Relaxed structures: Pd5Al3 with Au on 10 of 20 Pd sites and Sn on 4 of 12 Al sites

The cell and atoms relaxed within their starting symmetry. The learned potential PET-MAD chose the sites of any additives.

The crystal (Al4Au5Pd5Sn2), relaxed in r2SCAN:
{"group": "Pm", "cell": {"a": 5.41, "b": 4.192, "c": 11.838, "beta": 90.35}, "sites": [["Al", "1a", 0.0228, 0, 0.9822], ["Al", "1a", 0.5288, 0, 0.5211], ["Al", "1b", 0.2091, 0.5, 0.6578], ["Al", "1b", 0.6781, 0.5, 0.8403], ["Au", "1a", 0.0294, 0, 0.5306], ["Au", "1a", 0.4695, 0, 0.2942], ["Au", "1a", 0.5178, 0, 0.9701], ["Au", "1a", 0.9327, 0, 0.7678], ["Au", "1a", 0.968, 0, 0.2069], ["Pd", "1a", 0.4327, 0, 0.7304], ["Pd", "1b", 0.203, 0.5, 0.8846], ["Pd", "1b", 0.3221, 0.5, 0.4423], ["Pd", "1b", 0.7117, 0.5, 0.6148], ["Pd", "1b", 0.8178, 0.5, 0.0557], ["Sn", "1b", 0.3278, 0.5, 0.1368], ["Sn", "1b", 0.829, 0.5, 0.3646]]}
